Relaxed structures: amorphous SiO2/HfO2 with an oxide layer of 50% Mg and 50% Pm

Each slab has the added oxide between SiO2 below and HfO2 above. Learned potentials melted, quenched and relaxed it. DFT then relaxed only its middle, for up to 12 steps.

A slab (Hf24Mg4O106Pm4Si24), relaxed in r2SCAN:
162
Lattice="10.5 0 0 0 10.5 0 0 0 29" pbc="T T F"
O 8.869 8.301 5.362
O 10.175 5.834 5.483
O 0.759 0.532 5.619
O 6.502 7.397 5.609
O 6.655 10.052 5.612
O 6.299 2.237 5.748
O 0.396 3.266 5.665
O 8.28 4 5.763
O 0.887 8.255 5.923
Si 10.03 7.358 6.049
Si 7.415 8.677 6.006
Si 9.808 4.388 6.157
O 5.803 4.938 6.161
Si 6.811 3.659 6.355
Si 0.844 1.93 6.47
Si 6.358 0.833 6.593
Si 0.954 9.727 6.605
Si 6.037 6.415 6.804
O 2.39 1.992 7.032
O 4.859 0.7 7.309
O 2.43 9.941 7.273
O 4.779 7.23 7.446
O 7.738 0.859 7.491
O 9.678 7.114 7.613
O 7.6 8.695 7.648
O 10.159 9.803 7.627
Si 3.263 0.778 7.743
O 10.222 1.77 7.669
O 9.866 4.404 7.772
O 6.827 3.411 7.951
O 7.197 6.24 7.963
Si 9.21 0.554 8.138
Si 8.287 7.394 8.381
O 2.878 5.903 8.513
O 4.265 3.652 8.77
Si 3.914 7.117 8.789
Si 5.815 3.28 9.231
O 3.191 0.746 9.334
O 1.505 3.831 9.317
Si 10.417 4.256 9.269
O 3.33 8.541 9.342
Si 2.98 4.487 9.354
O 9.048 0.412 9.709
O 8.632 7.664 9.935
O 10.228 5.681 9.986
O 4.923 6.76 10.039
O 5.937 1.923 10.149
O 9.478 3.287 10.169
O 6.17 4.514 10.194
Si 3.367 9.904 10.278
O 3.529 4.777 10.885
Si 5.038 5.422 10.915
Si 9.446 6.669 10.963
O 4.827 10.144 10.963
Si 8.782 0.329 11.258
Si 5.767 0.876 11.434
O 2.229 9.995 11.378
O 7.227 0.04 11.62
Si 9.254 3.243 11.793
O 8.194 6.244 11.923
O 0.095 7.181 11.957
O 9.509 9.631 12.043
O 9.361 1.618 12.05
O 7.733 3.71 12.224
O 5.657 5.507 12.402
O 10.31 4.037 12.639
Si 7.233 5.188 12.691
O 5.513 1.472 12.897
Pm 0.958 0.024 13.035
Hf 7.997 8.949 13.383
Si 0.265 7.319 13.575
O 6.358 8.027 13.756
O 1.298 8.526 13.883
O 9.316 7.741 14.174
O 7.276 5.416 14.31
O 0.983 6.147 14.404
O 0.665 1.749 14.515
O 8.007 10.319 14.669
O 4.081 6.318 14.837
O 8.196 2.961 14.904
Pm 0.094 4.092 14.876
Pm 6.612 1.451 14.987
Mg 3.982 4.444 15.256
Hf 5.806 7.03 15.355
Si 7.571 4.298 15.593
O 2.337 3.564 15.701
O 5.863 3.965 15.717
Pm 2.425 7.642 15.731
O 2.146 10.128 15.814
Hf 1.631 1.475 16.113
O 8.891 5.048 16.17
O 5.029 8.572 16.295
O 6.602 6.171 17.168
O 7.033 0.762 17.313
O 0.96 5.915 17.251
O 0.428 3.221 17.357
O 3.876 5.618 17.443
O 0.338 0.678 17.457
O 3.962 0.369 17.62
O 3.96 3.105 17.558
O 7.423 3.497 17.574
Hf 2.187 4.294 17.771
Hf 5.705 9.761 17.846
Mg 9.175 9.9 17.849
Hf 5.592 4.288 17.911
Mg 9.225 4.366 17.942
O 7.635 8.706 17.97
Mg 1.812 9.785 18.036
O 2.626 8.041 18.162
O 0.119 8.656 18.271
Hf 0.49 6.915 18.908
Hf 7.217 7.05 18.91
Hf 3.888 1.702 19.097
Hf 0.292 1.897 19.116
Hf 7.439 1.91 19.051
Hf 3.894 6.879 19.071
O 5.439 8.171 19.145
O 9.109 6.053 19.182
O 2.108 2.947 19.271
O 5.664 2.913 19.381
O 9.163 3.041 19.388
O 9.062 0.504 19.485
O 5.656 5.63 19.518
O 2.163 5.692 19.547
O 2.098 0.445 19.573
O 5.682 0.412 19.576
O 0.369 1.617 21.179
O 3.872 1.612 21.178
O 7.377 1.616 21.182
O 0.372 6.868 21.191
O 3.874 6.863 21.188
O 7.38 6.865 21.187
O 0.376 4.34 21.387
O 3.872 4.336 21.377
O 7.377 4.339 21.382
O 0.376 9.588 21.379
O 3.877 9.585 21.373
O 7.38 9.588 21.376
Hf 2.127 0.203 21.658
Hf 5.628 0.203 21.662
Hf 9.128 0.207 21.665
Hf 2.125 5.454 21.674
Hf 5.625 5.454 21.668
Hf 9.126 5.457 21.675
Hf 0.374 2.865 22.769
Hf 3.873 2.865 22.764
Hf 7.375 2.868 22.769
Hf 0.377 8.121 22.774
Hf 3.878 8.119 22.768
Hf 7.379 8.119 22.769
O 2.122 1.572 23.13
O 5.624 1.572 23.135
O 9.124 1.575 23.139
O 2.127 6.826 23.145
O 5.63 6.823 23.139
O 9.126 6.827 23.149
O 2.126 4.014 23.201
O 5.621 4.014 23.192
O 9.124 4.016 23.201
O 2.13 9.268 23.192
O 5.628 9.266 23.19
O 9.128 9.27 23.197

A slab (Hf24Mg4O106Pm4Si24), relaxed in r2SCAN:
162
Lattice="10.5 0 0 0 10.5 0 0 0 29" pbc="T T F"
O 4.819 0.511 5.477
O 2.461 5.691 5.641
O 5.513 8.206 5.629
O 1.726 8.403 5.744
O 7.354 10.024 5.745
O 10.147 10.12 5.718
O 2.208 0.648 5.805
O 3.628 3.132 5.832
O 5.112 5.533 5.818
O 7.657 6.452 5.782
O 10.402 6.494 6.011
Si 5.764 9.775 6.073
Si 3.611 1.467 6.154
Si 3.704 4.766 6.244
Si 6.106 6.777 6.221
Si 1.202 9.896 6.224
Si 1.471 6.856 6.279
Si 8.765 9.824 6.562
Si 8.962 6.721 6.753
O 8.879 8.307 7.158
O 5.441 9.821 7.68
O 8.666 0.412 7.752
O 3.866 1.414 7.754
O 6.324 6.992 7.827
O 1.096 9.805 7.828
O 8.414 3.063 7.899
O 3.632 4.993 7.864
O 1.766 6.825 7.888
O 8.94 5.704 8.033
Si 7.987 1.631 8.549
Si 5.03 0.634 8.571
O 6.371 1.542 8.621
Si 3.048 6.274 8.709
Si 8.961 4.293 8.829
O 4.09 7.516 8.908
O 0.04 3.918 9.19
Si 5.678 7.452 9.246
Si 0.911 10.353 9.317
O 0.745 1.459 9.371
O 4.431 0.245 9.983
Si 0.948 2.902 10.049
O 10.067 9.757 9.98
O 8.434 1.341 10.123
O 2.534 3.139 10.062
O 7.905 4.348 10.056
O 6.21 8.744 10.057
O 2.961 5.628 10.212
O 2.074 9.83 10.248
O 6.079 6.272 10.265
O 5.173 3.906 10.403
Si 6.494 4.814 10.722
Si 3.561 4.186 10.777
Si 9.07 0.074 10.932
Si 3.369 10.249 11.11
O 0.275 3.112 11.527
Si 6.562 9.138 11.623
O 8.205 9.389 11.579
O 3.688 8.796 11.853
O 6.002 0.053 12.101
O 9.836 0.781 12.242
O 3.136 0.87 12.215
O 6.908 4.914 12.31
O 3.529 4.014 12.351
Si 9.977 2.373 12.691
O 6.433 7.934 12.678
O 8.513 2.955 13.093
Si 3.229 8.516 13.384
Pm 4.939 1.347 13.467
Si 7.328 3.987 13.583
Mg 3.753 5.111 13.811
O 3.076 6.943 13.825
O 1.821 9.289 13.825
O 0.43 2.242 13.986
Pm 8.124 7.574 13.976
Mg 0.28 10.475 13.966
O 5.975 3.425 14.207
O 4.194 9.373 14.417
O 9.143 9.514 14.443
O 8.105 5.039 14.628
O 2.384 4.463 15.099
O 6.456 0.745 15.231
Mg 1.646 6.358 15.281
Hf 1.734 2.659 15.481
O 10.004 6.527 15.511
O 3.464 1.582 15.551
O 1.078 0.582 15.808
Hf 2.733 9.838 15.763
O 7.123 8.267 15.921
Hf 7.965 10.247 15.854
Si 9.077 5.271 15.955
O 1.817 8.091 16.145
O 10.138 4.099 16.392
O 9.203 1.01 16.729
Pm 5.363 1.409 17.108
O 8.026 5.533 17.214
O 4.358 9.58 17.154
O 1.874 6.018 17.547
O 1.486 2.667 17.627
O 7.006 2.843 17.608
O 5.353 6.345 17.566
Hf 5.872 8.257 17.573
Mg 6.081 4.548 17.721
Hf 0.342 0.722 17.827
O 1.917 9.859 17.823
O 6.988 10.073 17.759
Hf 0.894 7.928 17.895
Hf 0.562 4.616 18.174
O 9.877 9.307 18.177
O 4.279 3.748 18.336
O 10.141 6.496 18.655
O 4.204 1.03 19.103
Pm 3.612 6.096 19.081
Hf 8.072 2.671 19.241
Hf 8.304 6.031 19.209
O 9.471 1.166 19.3
Hf 2.939 2.596 19.269
O 9.467 4.178 19.302
O 4.639 8.232 19.33
Hf 3.329 9.731 19.263
Hf 8.264 9.957 19.286
O 7.425 7.927 19.366
O 1.924 8.006 19.633
O 1.679 0.972 19.739
O 1.865 4.369 19.732
O 6.928 4.549 19.698
O 6.99 1.008 19.836
O 2.964 2.717 21.367
O 8.216 2.717 21.385
O 2.959 6.215 21.366
O 8.211 6.221 21.384
O 2.965 9.73 21.368
O 8.22 9.727 21.385
O 0.434 2.717 21.571
O 5.69 2.719 21.577
O 0.431 6.216 21.568
O 5.686 6.221 21.571
O 0.437 9.719 21.573
O 5.691 9.722 21.576
Hf 1.546 7.968 21.849
Hf 1.551 0.969 21.853
Hf 6.806 0.97 21.87
Hf 1.547 4.467 21.851
Hf 6.801 4.47 21.867
Hf 6.801 7.97 21.868
Hf 4.211 2.719 22.958
Hf 9.468 2.715 22.968
Hf 4.21 6.218 22.955
Hf 9.465 6.215 22.967
Hf 4.213 9.722 22.956
Hf 9.47 9.717 22.968
O 2.92 0.974 23.328
O 8.174 0.969 23.346
O 2.917 4.47 23.324
O 8.17 4.468 23.341
O 2.917 7.971 23.318
O 8.171 7.97 23.341
O 0.117 0.966 23.388
O 5.36 0.969 23.39
O 0.113 4.466 23.385
O 5.356 4.472 23.385
O 0.113 7.963 23.383
O 5.356 7.969 23.386

A slab (Hf24Mg4O106Pm4Si24), relaxed in r2SCAN:
162
Lattice="10.5 0 0 0 10.5 0 0 0 29" pbc="T T F"
O 3.032 5.545 5.426
O 3.666 2.724 5.502
O 1.016 7.548 5.46
O 8.821 7.913 5.727
O 10.329 9.98 5.651
O 4.324 0.111 5.887
O 6.169 8.656 5.85
O 1.853 0.997 6.033
O 9.912 2.078 6.147
O 6.963 6.157 6.09
Si 2.386 6.914 6.107
O 3.54 8.05 6.088
Si 10.304 8.427 6.129
Si 3.625 4.202 6.192
Si 3.38 1.358 6.354
Si 7.364 7.682 6.394
Si 4.714 9.126 6.431
Si 0.332 0.782 6.469
O 7.902 3.769 6.579
O 5.187 4.408 6.559
O 10.488 4.592 6.871
Si 6.7 4.818 6.936
Si 9.413 3.357 7.014
O 2.556 3.998 7.415
O 1.871 6.428 7.591
Si 1.29 4.928 7.827
O 10.494 8.426 7.759
O 3.558 1.579 7.961
O 7.48 7.823 7.993
O 4.841 9.188 8.033
O 0.295 0.471 8.072
O 6.757 5.049 8.548
O 9.469 2.91 8.575
Si 10.331 9.633 8.848
O 4.723 3.605 9.175
O 4.773 6.608 9.153
O 0.782 4.66 9.348
Si 3.83 2.269 9.406
Si 4.922 8.219 9.373
Si 7.888 8.271 9.43
O 8.732 9.691 9.365
Si 5.479 5.064 9.58
Si 10.017 3.737 9.919
O 0.835 9.275 10.021
O 6.424 8.603 10.087
O 4.553 1.002 10.208
O 2.62 2.716 10.329
O 8.794 7.291 10.265
O 8.8 4.7 10.425
O 3.895 8.892 10.417
O 5.8 5.167 11.103
Si 3.899 10.335 11.208
O 0.013 3.014 11.28
Si 8.919 6.045 11.311
Pm 7.149 0.069 11.427
Si 0.903 9.827 11.553
O 2.362 0.084 11.696
O 10.061 0.146 11.812
O 0.006 6.056 11.799
Pm 2.21 3.874 12.084
O 5.048 10.388 12.335
O 0.968 8.509 12.494
O 7.667 1.875 12.624
O 7.959 6.308 12.554
Mg 9.72 1.816 12.652
Mg 6.144 5.208 13.01
Si 0.62 7.023 12.954
O 7.432 9.228 13.082
O 4.314 4.149 13.19
O 2.073 6.251 13.232
O 3.857 8.385 13.6
O 2.593 2.439 13.937
O 5.294 1.927 14.104
Si 6.938 2.174 14.057
Si 3.152 7.106 14.205
O 10.046 7.081 14.155
O 7.196 3.751 14.321
Hf 8.104 7.928 14.273
Si 4.064 3.059 14.354
O 10.246 1.536 14.49
Pm 4.925 10.05 14.679
O 4.3 6.186 14.836
O 6.949 6.295 14.795
O 7.454 1.09 15.121
Mg 1.571 1.371 15.288
O 2.012 7.619 15.323
O 9.284 9.067 15.59
O 2.707 10.249 15.58
Hf 8.137 4.82 15.84
O 6.59 8.673 15.809
O 4.071 3.352 15.922
Hf 9.269 0.539 15.951
Mg 0.062 7.508 16.154
Hf 5.551 6.85 16.26
Si 2.569 8.828 16.345
O 9.853 5.591 16.392
O 4.069 8.306 16.688
O 0.476 1.026 16.98
O 8.604 3.294 17.035
O 5.045 0.216 17.246
O 7.225 5.823 17.235
O 1.638 4.191 17.337
O 1.299 8.735 17.367
O 4.523 5.666 17.482
O 8.117 0.444 17.67
Hf 6.591 9.671 17.745
Hf 3.56 3.867 17.847
Hf 10.309 4.151 17.934
O 2.742 2.105 18.517
O 6.221 7.815 18.552
O 5.309 2.711 18.657
O 9.636 7.549 18.675
Hf 4.374 0.997 19.028
Hf 0.97 1.121 18.951
Pm 7.652 2.239 19.071
O 10.09 2.535 19.141
Hf 7.894 6.465 19.099
Hf 4.346 6.632 19.238
O 2.725 7.662 19.348
Hf 0.852 8.341 19.338
O 9.398 5.073 19.457
O 6.233 0.075 19.565
O 3.187 4.981 19.567
O 10.272 10.096 19.565
O 2.637 10.355 19.596
O 6.307 5.348 19.688
O 1.03 1.182 21.228
O 4.537 1.184 21.223
O 8.04 1.178 21.232
O 1.026 6.43 21.228
O 4.536 6.429 21.224
O 8.032 6.428 21.228
O 1.031 3.905 21.416
O 4.534 3.908 21.417
O 8.031 3.901 21.417
O 1.035 9.157 21.419
O 4.539 9.159 21.408
O 8.041 9.154 21.419
Hf 2.781 5.025 21.71
Hf 6.285 5.026 21.711
Hf 9.78 5.024 21.71
Hf 2.788 10.277 21.706
Hf 6.291 10.277 21.706
Hf 9.787 10.277 21.717
Hf 1.033 2.441 22.809
Hf 4.535 2.442 22.806
Hf 8.033 2.44 22.812
Hf 1.032 7.691 22.808
Hf 4.535 7.694 22.801
Hf 8.034 7.689 22.81
O 2.789 1.153 23.173
O 6.285 1.153 23.175
O 9.788 1.152 23.189
O 2.782 3.593 23.237
O 6.282 3.594 23.241
O 9.781 3.592 23.237
O 2.782 6.405 23.174
O 6.285 6.403 23.18
O 9.782 6.4 23.18
O 2.788 8.844 23.231
O 6.283 8.845 23.231
O 9.785 8.842 23.244

A slab (Hf24Mg4O106Pm4Si24), relaxed in r2SCAN:
162
Lattice="10.5 0 0 0 10.5 0 0 0 29" pbc="T T F"
O 9.397 2.346 5.339
O 8.346 4.826 5.346
O 0.727 4.237 5.373
Si 9.644 3.925 5.741
O 1.41 1.772 5.809
O 10.32 10.194 5.83
O 3.377 3.662 6.017
O 6.551 6.678 5.953
Si 10.37 1.303 6.125
Si 1.814 3.294 6.219
O 2.364 9.515 6.334
Si 7.235 5.285 6.463
O 6.019 4.172 6.608
O 4.699 8.564 6.558
Si 0.819 9.331 6.785
O 4.219 6.012 6.878
Si 5.361 7.169 6.945
Si 4.443 4.417 7
O 0.429 7.787 7.113
O 9.6 4.135 7.328
Si 3.451 9.07 7.462
O 9.992 1.498 7.707
O 1.483 3.366 7.817
O 7.773 5.666 7.972
O 2.749 7.837 8.3
O 0.869 9.965 8.285
Si 0.24 4.218 8.447
O 4.112 3.984 8.525
Si 1.226 7.245 8.462
O 5.928 7.349 8.473
O 4.053 10.207 8.465
O 0.948 5.666 8.558
Si 10.428 0.563 8.96
Si 7.313 6.763 9.072
O 8.237 8.086 9.267
O 6.712 3.374 9.535
Si 5.145 3.271 9.654
O 6.464 10.123 9.705
O 9.107 10.473 9.689
Si 4.908 0.135 9.774
O 10.112 3.621 9.809
O 4.717 1.717 9.899
O 0.77 1.439 10.025
O 0.77 7.728 9.967
Si 7.912 9.472 10.072
O 6.835 6.187 10.472
Mg 4.795 6.244 10.749
Mg 8.116 3.644 10.86
O 4.612 4.208 10.907
Si 0.394 2.64 11.123
O 4.25 9.915 11.068
O 3.206 7.431 11.18
Si 1.541 7.661 11.365
O 7.928 9.097 11.673
O 9.325 2.32 11.827
O 1.013 4.092 11.755
O 9.113 5.177 11.982
Si 3.469 8.932 12.049
O 1.812 9.088 12.12
Mg 7.298 5.94 12.32
O 1.023 1.737 12.48
O 6.777 3.848 12.528
Si 5.19 4.302 12.486
O 0.821 6.69 12.452
Si 0.098 5.14 12.594
O 5.257 5.92 12.608
Si 10.074 1.533 13.129
Si 8.265 9.591 13.183
O 9.605 10.479 13.184
O 4.193 3.485 13.388
O 4.147 8.728 13.441
O 7.005 10.377 13.811
O 0.144 5.026 14.236
O 7.628 5.995 14.16
O 8.562 8.333 14.178
O 9.757 2.311 14.504
Pm 7.913 3.824 14.717
Pm 0.606 7.315 14.992
O 6.554 2.038 15.207
Si 7.801 7.201 15.159
Si 6.992 0.493 15.329
Pm 4.368 3.005 15.467
Mg 0.661 3.18 15.643
Pm 4.153 8.469 15.613
O 2.279 2.086 15.727
O 5.959 4.654 15.786
O 2.466 6.547 15.788
O 2.176 9.617 15.848
O 8.424 0.141 16.04
O 6.443 7.511 15.983
O 9.099 6.791 16.082
O 5.737 10.322 16.165
Hf 2.2 0.63 17.105
O 8.353 3.974 17.165
O 0.69 4.524 17.295
O 0.345 1.905 17.399
O 3.843 4.494 17.402
Hf 5.718 5.639 17.378
O 4.079 1.826 17.596
O 0.547 7.095 17.622
O 4.191 7.066 17.622
Hf 2.322 5.878 17.709
Hf 9.325 0.569 17.797
Hf 9.415 5.621 17.829
O 7.421 1.44 17.985
Hf 5.562 0.536 18.114
O 7.515 6.334 18.107
O 3.724 9.856 18.089
O 0.746 10.062 18.22
O 8.935 9.291 18.704
O 5.915 4.174 18.857
Hf 7.697 3.164 19.02
Hf 0.635 3.138 19.102
Hf 3.965 3.208 19.121
Hf 0.384 8.366 19.142
O 6.029 9.365 19.096
Hf 7.502 7.967 19.245
Hf 4.19 8.28 19.223
O 9.419 4.313 19.429
O 2.255 4.45 19.351
O 2.268 1.866 19.543
O 2.294 7.361 19.501
O 9.377 1.743 19.58
O 5.587 1.792 19.71
O 5.699 6.967 19.727
O 9.375 7 19.659
O 0.528 2.982 21.28
O 4.034 2.978 21.278
O 7.534 2.98 21.279
O 0.526 8.233 21.293
O 4.033 8.23 21.29
O 7.534 8.232 21.292
O 0.534 0.454 21.479
O 4.035 0.451 21.476
O 7.536 0.452 21.479
O 0.536 5.707 21.486
O 4.036 5.705 21.482
O 7.537 5.705 21.484
Hf 2.285 1.567 21.762
Hf 5.787 1.566 21.762
Hf 9.284 1.57 21.764
Hf 2.285 6.819 21.776
Hf 5.787 6.818 21.775
Hf 9.285 6.823 21.779
Hf 0.535 4.231 22.868
Hf 4.036 4.229 22.864
Hf 7.536 4.229 22.867
Hf 0.534 9.486 22.874
Hf 4.035 9.485 22.871
Hf 7.535 9.484 22.873
O 2.284 2.937 23.232
O 5.785 2.936 23.234
O 9.284 2.937 23.239
O 2.282 8.19 23.246
O 5.784 8.189 23.247
O 2.286 0.132 23.293
O 5.784 0.132 23.293
O 9.285 0.134 23.296
O 2.289 5.377 23.298
O 5.786 5.376 23.297
O 9.287 5.378 23.299
O 9.282 8.191 23.254

A slab (Hf24Mg4O106Pm4Si24), relaxed in r2SCAN:
162
Lattice="10.5 0 0 0 10.5 0 0 0 29" pbc="T T F"
O 9.19 0.723 5.386
O 6.332 1.3 5.365
O 3.861 0.31 5.529
O 1.359 10.039 5.612
O 3.289 8.157 5.792
O 3.444 5.372 5.945
Si 7.74 1.018 6.14
Si 4.929 1.329 6.219
Si 2.856 9.693 6.175
Si 10.483 0.13 6.257
O 4.402 2.863 6.299
Si 3.821 6.833 6.571
O 5.456 6.79 6.589
O 1.947 3.514 6.944
Si 3.469 4.04 6.895
O 7.414 4.981 6.858
O 7.447 10.14 6.922
O 8.003 7.577 6.955
O 0.426 1.409 7.127
O 7.867 2.301 7.126
O 9.841 3.925 7.093
O 9.927 9.384 7.131
Si 6.879 6.454 7.283
Si 0.567 2.962 7.519
Si 8.284 3.799 7.554
Si 8.409 9.022 7.56
O 5.157 0.792 7.753
O 3.045 9.826 7.805
O 3.082 6.84 8.05
O 3.98 4.497 8.4
O 5.314 8.679 8.573
Si 4.472 10.071 8.578
O 6.716 6.516 8.902
O 0.556 2.949 9.137
O 8.104 3.951 9.146
Si 3.357 5.752 9.209
O 8.279 9.181 9.152
Si 5.695 7.486 9.749
O 2.093 5.085 10.001
O 4.065 0.124 10.057
O 4.375 6.559 10.145
Si 1.59 3.544 10.252
O 6.774 1.958 10.443
O 2.943 2.62 10.433
Si 7.345 3.428 10.478
Si 9.145 9.243 10.515
O 10.33 10.393 10.454
O 10.005 7.864 10.864
O 6.226 4.574 10.96
Si 3.44 1.208 11.079
O 6.225 7.968 11.153
O 0.692 3.549 11.586
O 8.522 3.456 11.62
Mg 7.014 0.604 11.728
O 2.082 0.669 11.799
O 8.197 9.58 11.777
Si 0.53 0.243 11.883
O 4.625 1.306 12.212
Si 9.876 3.037 12.346
Si 0.174 7.838 12.348
Si 5.663 5.041 12.397
O 1.494 6.893 12.536
O 10.078 1.4 12.571
O 4.094 5.606 12.708
Mg 7.328 7.825 12.737
O 0.581 9.369 12.771
O 5.496 3.611 13.221
Si 2.567 5.928 13.341
O 6.709 5.863 13.323
O 9.423 7.437 13.32
Si 5.399 1.994 13.494
O 6.863 1.311 13.619
O 1.921 4.494 13.72
O 9.671 3.655 13.828
Mg 8.089 4.766 14.721
O 4.461 1.983 14.78
O 2.879 6.547 14.806
O 7.555 8.356 14.854
Si 9.025 7.645 14.965
O 0.736 1.834 15.144
Pm 4.48 4.538 15.193
Hf 0.837 3.789 15.316
Pm 8.914 1.538 15.441
O 9.114 6.158 15.509
Mg 1.595 7.836 15.566
O 10.197 8.57 15.64
O 6.62 3.863 15.816
O 2.802 9.267 15.848
Pm 2.77 0.98 15.884
O 2.728 3.557 16.111
O 9.532 3.621 16.219
Pm 6.482 9.037 17.03
O 8.556 10.383 17.102
O 4.489 10.391 17.426
O 1.039 4.894 17.587
O 1.281 7.664 17.592
O 4.604 7.707 17.634
O 1.211 10.273 17.624
O 8.101 2.284 17.666
O 4.551 2.425 17.729
O 8.295 7.811 17.732
Hf 6.401 3.513 17.767
O 4.828 4.938 17.811
Hf 10.011 9.006 17.791
O 1.133 2.441 17.901
Hf 3.002 9.011 17.893
Hf 2.851 3.685 18.17
Hf 9.801 3.755 18.219
O 7.799 4.823 18.374
O 6.49 10.336 19.074
Hf 8.152 0.944 19.189
Hf 4.719 0.985 19.183
Hf 1.168 6.343 19.162
Hf 4.563 6.468 19.184
Hf 1.159 0.977 19.278
Hf 8.29 6.538 19.264
O 9.869 10.357 19.38
O 2.864 5.208 19.461
O 9.966 5.258 19.54
O 2.96 10.389 19.46
O 10.039 7.747 19.62
O 2.927 2.389 19.736
O 6.401 2.402 19.657
O 9.835 2.384 19.722
O 6.404 7.235 19.689
O 2.923 7.693 19.656
O 1.175 1.22 21.356
O 4.671 1.221 21.358
O 8.174 1.22 21.357
O 1.175 6.471 21.36
O 4.672 6.47 21.361
O 8.171 6.472 21.361
O 1.172 3.742 21.549
O 4.673 3.743 21.554
O 8.173 3.743 21.552
O 1.172 8.992 21.552
O 4.675 8.995 21.55
O 8.172 8.992 21.555
Hf 2.922 2.625 21.842
Hf 6.422 2.625 21.842
Hf 9.922 2.624 21.841
Hf 2.923 7.875 21.845
Hf 6.421 7.873 21.847
Hf 9.922 7.874 21.846
Hf 1.173 5.208 22.939
Hf 4.672 5.209 22.942
Hf 8.173 5.208 22.94
Hf 1.173 10.459 22.938
Hf 4.674 10.459 22.939
Hf 8.173 10.458 22.94
O 2.921 1.248 23.314
O 6.423 1.243 23.309
O 9.922 1.244 23.31
O 2.922 6.499 23.317
O 6.42 6.494 23.317
O 9.923 6.495 23.314
O 2.92 4.057 23.368
O 6.424 4.053 23.371
O 9.923 4.055 23.369
O 2.924 9.309 23.367
O 6.422 9.303 23.376
O 9.923 9.305 23.372

A slab (Hf24Mg4O106Pm4Si24), relaxed in r2SCAN:
162
Lattice="10.5 0 0 0 10.5 0 0 0 28" pbc="T T F"
O 3.067 4.83 5.008
O 5.625 4.54 5.128
O 4.667 7.1 5.076
O 2.52 8.545 5.203
O 5.421 1.825 5.388
O 1.335 2.779 5.417
Si 4.436 5.567 5.522
O 0.04 7.7 5.537
O 4.965 9.688 5.52
O 0.708 10.421 5.46
O 9.241 5.176 5.648
Si 4.02 8.399 5.812
O 3.071 0.876 5.909
O 7.597 3.036 5.887
Si 1.106 8.886 5.92
Si 1.522 1.25 6.023
Si 5.995 3.208 5.992
Si 2.011 4.146 6.05
Si 4.64 0.647 6.154
Si 10.241 6.297 6.315
O 1.077 5.396 6.503
Si 8.636 4.002 6.617
O 4.352 5.691 7.142
O 9.753 3.099 7.358
O 2.792 3.655 7.403
O 3.855 8.33 7.442
O 5.402 3.393 7.517
O 1.316 8.785 7.547
O 1.115 1.322 7.568
O 5.012 0.699 7.738
O 9.558 6.74 7.735
O 7.817 4.798 7.774
Si 4.153 4.334 8.001
Si 10.461 2.067 8.376
O 9.349 0.743 8.542
Si 2.661 8.774 8.464
Si 8.626 5.834 8.703
Si 4.419 0.755 9.238
O 7.446 9.257 9.162
O 7.39 6.697 9.334
O 3.271 10.078 9.256
Si 8.78 10.14 9.545
O 4.258 4.758 9.55
O 2.64 7.724 9.653
O 3.566 2.01 9.845
O 0.326 2.554 9.811
O 9.337 5.168 9.989
Si 6.954 8.014 10.113
O 9.886 9.054 10.131
O 5.752 0.717 10.153
O 5.34 7.941 10.467
O 8.316 0.396 10.927
Si 3.737 7.836 10.854
Si 3.869 4.955 11.09
Si 6.772 0.829 11.44
Si 3.087 2.279 11.4
O 2.78 3.873 11.506
O 3.259 6.387 11.464
O 7.873 8.128 11.522
Si 9.599 5.314 11.606
Si 9.553 8.316 11.56
O 10.282 6.846 11.72
Pm 10.146 2.03 11.87
O 1.935 1.339 12.017
O 7.26 2.256 11.996
O 5.203 4.989 12.067
O 3.322 8.764 12.078
O 0.038 4.174 12.172
O 4.371 2.048 12.39
O 6.105 10.323 12.501
O 8.269 5.311 12.553
Mg 5.888 3.236 12.745
O 10.164 9.119 12.795
Pm 3.643 0.047 13.358
Si 5.281 5.756 13.624
Pm 1.894 7.176 13.558
Mg 6.648 8.832 13.566
O 6.476 6.838 13.815
O 3.887 6.321 14.048
O 9.892 1.222 14.123
O 5.942 4.423 14.355
O 1.791 9.298 14.388
Hf 8.069 5.509 14.524
O 10.091 5.921 14.612
O 8.275 9.145 14.637
Hf 10.404 9.845 14.711
O 5.081 9.491 14.845
O 8.33 3.723 15.289
O 3.414 2.653 15.586
O 0.706 3.593 15.578
Si 0.564 5.225 15.726
Hf 9.531 2.257 15.816
O 1.907 6.108 15.79
Mg 5.187 3.343 15.925
O 10.125 8.47 16.347
O 0.638 0.742 16.352
O 5.934 1.513 16.423
O 7.661 6.654 16.507
Hf 8.097 8.665 16.496
Hf 4.968 10.193 16.614
O 8.626 0.608 16.763
Hf 2.069 2.259 16.86
O 5.248 4.93 17.081
O 3.226 0.545 17.164
O 10.303 5.493 17.178
O 6.561 9.457 17.561
Pm 3.508 6.17 17.736
O 3.909 8.594 17.703
O 10.225 2.655 17.806
O 2.129 3.891 18.112
Hf 6.948 1.591 18.174
O 7.282 3.507 18.199
Hf 6.881 5.443 18.182
Hf 10.186 0.208 18.279
Hf 10.342 7.406 18.257
O 8.925 8.924 18.54
O 1.068 9.017 18.514
Hf 0.324 4.305 18.741
Hf 2.837 9.889 18.746
O 1.535 1.028 19.04
O 1.404 6.306 19.046
O 5.277 0.956 19.074
O 8.789 6.229 19.083
O 5.507 6.627 19.076
O 8.629 1.052 19.198
Mg 6.986 8.785 19.322
O 3.419 4.985 20.726
O 6.919 4.986 20.724
O 10.422 4.987 20.724
O 3.42 10.235 20.724
O 6.921 10.236 20.721
O 10.421 10.237 20.723
O 3.422 2.263 20.918
O 6.921 2.263 20.917
O 10.422 2.264 20.917
O 3.421 7.511 20.921
O 6.922 7.512 20.917
O 10.422 7.513 20.918
Hf 1.671 1.15 21.207
Hf 5.171 1.15 21.206
Hf 8.672 1.15 21.206
Hf 1.67 6.399 21.209
Hf 5.171 6.399 21.209
Hf 8.672 6.399 21.208
Hf 3.422 3.734 22.308
Hf 6.921 3.735 22.307
Hf 10.422 3.735 22.307
Hf 3.422 8.985 22.308
Hf 6.922 8.985 22.305
Hf 10.422 8.986 22.307
O 1.672 2.588 22.732
O 5.171 2.589 22.732
O 8.671 2.588 22.731
O 1.669 5.03 22.684
O 5.171 5.031 22.683
O 8.671 5.028 22.68
O 1.671 7.838 22.733
O 5.173 7.84 22.731
O 8.671 7.838 22.732
O 1.669 10.28 22.681
O 5.172 10.28 22.68
O 8.67 10.279 22.678
